Relaxed crystal structures

Na5I3Br2 (Immm), relaxed in r2SCAN+rVV10:
{"group": "Immm", "cell": {"a": 4.374, "b": 6.232, "c": 21.965}, "sites": [["Na", "2a", 0, 0, 0], ["Na", "4i", 0, 0, 0.2085], ["Na", "4i", 0, 0, 0.3928], ["I", "2d", 0.5, 0, 0.5], ["I", "4j", 0.5, 0, 0.1049], ["Br", "4j", 0.5, 0, 0.2984]]}

Na2CS3 (C2/c), relaxed in r2SCAN+rVV10:
{"group": "C2/c", "cell": {"a": 10.503, "b": 6.792, "c": 8.89, "beta": 106.15}, "sites": [["Na", "8f", 0.2211, 0.5183, 0.8624], ["C", "4e", 0, 0.003, 0.25], ["S", "4e", 0, 0.2534, 0.25], ["S", "8f", 0.1408, -0.1239, 0.3474]]}

Na4O(NO2)2 (Fmmm), relaxed in r2SCAN+rVV10:
{"group": "Fmmm", "cell": {"a": 6.887, "b": 5.847, "c": 14.742}, "sites": [["O", "4a", 0, 0, 0], ["Na", "8e", 0.25, 0.25, 0], ["Na", "8i", 0, 0, 0.15], ["N", "8i", 0, 0, 0.3183], ["O", "16n", 0.154, 0, 0.364]]}

Na2(NO3)(OH) (Cm), relaxed in r2SCAN+rVV10:
{"group": "Cm", "cell": {"a": 6.103, "b": 6.748, "c": 4.615, "beta": 99.24}, "sites": [["Na", "4b", 0, 0.248, 0], ["N", "2a", 0.2286, 0, 0.4778], ["H", "2a", 0.7615, 0, 0.2881], ["O", "2a", 0.2794, 0, 0.2241], ["O", "2a", 0.7591, 0, 0.0785], ["O", "4b", 0.202, 0.1614, 0.6006]]}

Na2(NO3)(OH) (P1), relaxed in r2SCAN+rVV10:
{"group": "P1", "cell": {"a": 6.742, "b": 3.331, "c": 4.569, "alpha": 100.88, "beta": 92.24, "gamma": 99.24}, "sites": [["Na", "1a", 0.25, 0.05, 0.01], ["Na", "1a", 0.8189, 0.959, 1.1945], ["O", "1a", 0.0532, 0.5334, 0.18], ["H", "1a", 0.1124, 0.57, 0.3809], ["N", "1a", 0.538, 0.5824, 0.5609], ["O", "1a", 0.5519, 0.3945, 0.2983], ["O", "1a", 0.3791, 0.5051, 0.6877], ["O", "1a", 0.6818, 0.8491, 0.6894]]}

Na2(NO3)(OH) (P1), relaxed in r2SCAN+rVV10:
{"group": "P1", "cell": {"a": 7.5, "b": 3.351, "c": 5.218, "alpha": 89.74, "beta": 128.53, "gamma": 100.47}, "sites": [["Na", "1a", 0.225, 0.034, 0], ["Na", "1a", 0.8277, 0.8916, -0.0288], ["O", "1a", 0.0996, 0.4894, 0.1439], ["H", "1a", 0.2151, 0.5116, 0.3807], ["N", "1a", 0.6777, 0.5244, 0.3232], ["O", "1a", 0.5528, 0.3951, 0.0188], ["O", "1a", 0.6139, 0.3827, 0.4834], ["O", "1a", 0.8605, 0.7971, 0.4584]]}

Na2Ca(O2)2 (C2/m), relaxed in r2SCAN+rVV10:
{"group": "C2/m", "cell": {"a": 7.814, "b": 3.391, "c": 6.698, "beta": 77.39}, "sites": [["Ca", "2a", 0, 0, 0], ["O", "4i", 0.3023, 0, 0.1338], ["O", "4i", 0.4074, 0, 0.2975], ["Na", "4i", 0.6821, 0, 0.3488]]}

Na2Ba(O2)2 (C2/m), relaxed in r2SCAN+rVV10:
{"group": "C2/m", "cell": {"a": 7.933, "b": 3.688, "c": 7.041, "beta": 79.35}, "sites": [["Ba", "2a", 0, 0, 0], ["O", "4i", 0.2715, 0, 0.1754], ["O", "4i", 0.3998, 0, 0.3064], ["Na", "4i", 0.6776, 0, 0.3616]]}

Na3MoO3N (Cm), relaxed in r2SCAN+rVV10:
{"group": "Cm", "cell": {"a": 7.14, "b": 7.174, "c": 6.042, "beta": 126.19}, "sites": [["Na", "2a", 0, 0, 0], ["Na", "4b", 0.0033, 0.2473, 0.5055], ["Mo", "2a", 0.5051, 0, 0.0031], ["O", "2a", 0.8222, 0, 0.2202], ["O", "4b", 0.3949, 0.209, 0.7888], ["N", "2a", 0.4094, 0, 0.2088]]}

Na3TcO2N2 (Fmm2), relaxed in r2SCAN+rVV10:
{"group": "Fmm2", "cell": {"a": 7.201, "b": 7.15, "c": 9.758}, "sites": [["Tc", "4a", 0, 0, 0], ["Na", "4a", 0, 0, 0.4964], ["Na", "8b", 0.25, 0.25, 0.2549], ["N", "8d", 0.1954, 0, 0.1019], ["O", "8c", 0, 0.2084, 0.8922]]}

Na2(NO3)(OH) (P1), relaxed in r2SCAN+rVV10:
{"group": "P1", "cell": {"a": 7.038, "b": 3.332, "c": 4.383, "alpha": 100.29, "beta": 90.71, "gamma": 98.85}, "sites": [["Na", "1a", 0.25, 0.05, 0.01], ["Na", "1a", 0.8164, 0.9443, 0.1596], ["O", "1a", 0.0248, 0.482, 0.0333], ["H", "1a", 0.9872, 0.4333, 0.8156], ["N", "1a", 0.5351, 0.5567, 0.5191], ["O", "1a", 0.5541, 0.3555, 0.2517], ["O", "1a", 0.3768, 0.5082, 0.6437], ["O", "1a", 0.6749, 0.8074, 0.6511]]}

Na3TcO2N2 (C2), relaxed in r2SCAN+rVV10:
{"group": "C2", "cell": {"a": 11.021, "b": 5.083, "c": 5.076, "beta": 117.98}, "sites": [["Tc", "2a", 0, 0, 0], ["Na", "2b", 0, 0.5131, 0.5], ["Na", "4c", 0.2501, 0.505, 0.2563], ["N", "4c", 0.1004, 0.1971, 0.9046], ["O", "4c", 0.1086, 0.7924, 0.317]]}

Na3ReO2N2 (Fmm2), relaxed in r2SCAN+rVV10:
{"group": "Fmm2", "cell": {"a": 7.2, "b": 7.223, "c": 9.721}, "sites": [["Re", "4a", 0, 0, 0], ["Na", "4a", 0, 0, 0.4975], ["Na", "8b", 0.25, 0.25, 0.2531], ["N", "8d", 0.1981, 0, 0.1037], ["O", "8c", 0, 0.2075, 0.8933]]}
